Relaxed surfaces of HfN (Fm-3m)

Miller indices refer to the conventional cell with roughly a = 4.5 Å. A slab's termination, or an adsorbate's site, needn't be the most stable one. Unless it was free, the lattice is the bulk crystal's, which may come from another functional.

A (100) slab with OH added as an adsorbate (1 H, 16 Hf, 16 N and 1 O atoms), relaxed in r2SCAN with the first 16 atoms held:
34
Lattice="6.3998 0 0 0 6.3998 0 0 0 21.788" pbc="T T F"
N 1.6 1.6 6.217
N 4.8 1.6 6.217
N 1.6 4.8 6.217
N 4.8 4.8 6.217
Hf 0 0 6.35
Hf 3.2 0 6.35
Hf 0 3.2 6.35
Hf 3.2 3.2 6.35
N 0 0 8.442
N 3.2 0 8.442
N 0 3.2 8.442
N 3.2 3.2 8.442
Hf 1.6 1.6 8.568
Hf 4.8 1.6 8.568
Hf 1.6 4.8 8.568
Hf 4.8 4.8 8.568
Hf 3.221 0.021 10.695
Hf 6.38 0.021 10.694
Hf 3.221 3.18 10.694
Hf 6.38 3.18 10.694
N 1.601 1.6 10.848
N 4.801 4.8 10.848
N 4.8 1.6 10.909
N 1.601 4.8 10.869
Hf 1.601 1.6 12.913
Hf 1.6 4.8 12.914
Hf 4.801 4.8 12.913
N 0.01 3.209 13.021
N 3.191 3.21 13.02
N 0.01 6.391 13.019
N 3.192 6.391 13.022
Hf 4.803 1.602 13.252
O 4.81 1.605 15.207
H 4.533 1.472 16.107

A (100) slab with OH added as an adsorbate (1 H, 16 Hf, 16 N and 1 O atoms), relaxed in r2SCAN with the first 16 atoms held:
34
Lattice="6.3998 0 0 0 6.3998 0 0 0 21.788" pbc="T T F"
N 1.6 1.6 6.217
N 4.8 1.6 6.217
N 1.6 4.8 6.217
N 4.8 4.8 6.217
Hf 0 0 6.35
Hf 3.2 0 6.35
Hf 0 3.2 6.35
Hf 3.2 3.2 6.35
N 0 0 8.442
N 3.2 0 8.442
N 0 3.2 8.442
N 3.2 3.2 8.442
Hf 1.6 1.6 8.568
Hf 4.8 1.6 8.568
Hf 1.6 4.8 8.568
Hf 4.8 4.8 8.568
Hf 0 3.219 10.684
Hf 3.2 3.238 10.71
Hf 0 6.382 10.688
Hf 3.2 6.36 10.717
N 1.615 1.6 10.842
N 4.785 1.6 10.842
N 1.594 4.8 10.93
N 4.806 4.8 10.93
N 0 0.098 12.911
Hf 1.603 1.601 12.903
Hf 4.796 1.601 12.903
N 0 3.113 12.896
N 3.2 3.211 13.101
Hf 1.537 4.792 13.099
Hf 4.863 4.792 13.099
N 3.2 6.388 13.112
O 0 4.73 14.814
H 0 5.543 15.332

A (100) slab with N added as an adsorbate (16 Hf and 17 N atoms), relaxed in r2SCAN with the first 16 atoms held:
33
Lattice="6.3998 0 0 0 6.3998 0 0 0 21.788" pbc="T T F"
N 1.6 1.6 6.217
N 4.8 1.6 6.217
N 1.6 4.8 6.217
N 4.8 4.8 6.217
Hf 0 0 6.35
Hf 3.2 0 6.35
Hf 0 3.2 6.35
Hf 3.2 3.2 6.35
N 0 0 8.442
N 3.2 0 8.442
N 0 3.2 8.442
N 3.2 3.2 8.442
Hf 1.6 1.6 8.568
Hf 4.8 1.6 8.568
Hf 1.6 4.8 8.568
Hf 4.8 4.8 8.568
Hf 0.045 0 10.708
Hf 3.155 0 10.708
Hf 0.062 3.2 10.734
Hf 3.138 3.2 10.734
N 1.6 1.608 10.924
N 4.8 1.623 10.856
N 1.6 4.792 10.924
N 4.8 4.777 10.856
N 3.337 0 12.849
N 6.262 0 12.849
Hf 4.8 1.607 12.918
Hf 4.8 4.792 12.918
N 3.22 3.2 13.119
N 6.379 3.2 13.119
Hf 1.6 1.458 13.365
Hf 1.6 4.942 13.365
N 1.6 0 14.706

A (100) slab (16 Hf and 16 N atoms), relaxed in r2SCAN with the first 16 atoms held:
32
Lattice="6.3998 0 0 0 6.3998 0 0 0 21.788" pbc="T T F"
N 1.6 1.6 6.217
N 4.8 1.6 6.217
N 1.6 4.8 6.217
N 4.8 4.8 6.217
Hf 0 0 6.35
Hf 3.2 0 6.35
Hf 0 3.2 6.35
Hf 3.2 3.2 6.35
N 0 0 8.442
N 3.2 0 8.442
N 0 3.2 8.442
N 3.2 3.2 8.442
Hf 1.6 1.6 8.568
Hf 4.8 1.6 8.568
Hf 1.6 4.8 8.568
Hf 4.8 4.8 8.568
Hf 0 0 10.704
Hf 3.2 0 10.704
Hf 0 3.2 10.703
Hf 3.2 3.2 10.703
N 1.6 1.6 10.837
N 4.8 1.6 10.837
N 1.6 4.8 10.837
N 4.8 4.799 10.837
Hf 1.6 1.6 12.919
Hf 4.8 1.6 12.919
Hf 1.6 4.8 12.919
Hf 4.8 4.8 12.919
N 0 0 13.065
N 3.2 0 13.065
N 0 3.2 13.065
N 3.2 3.2 13.065
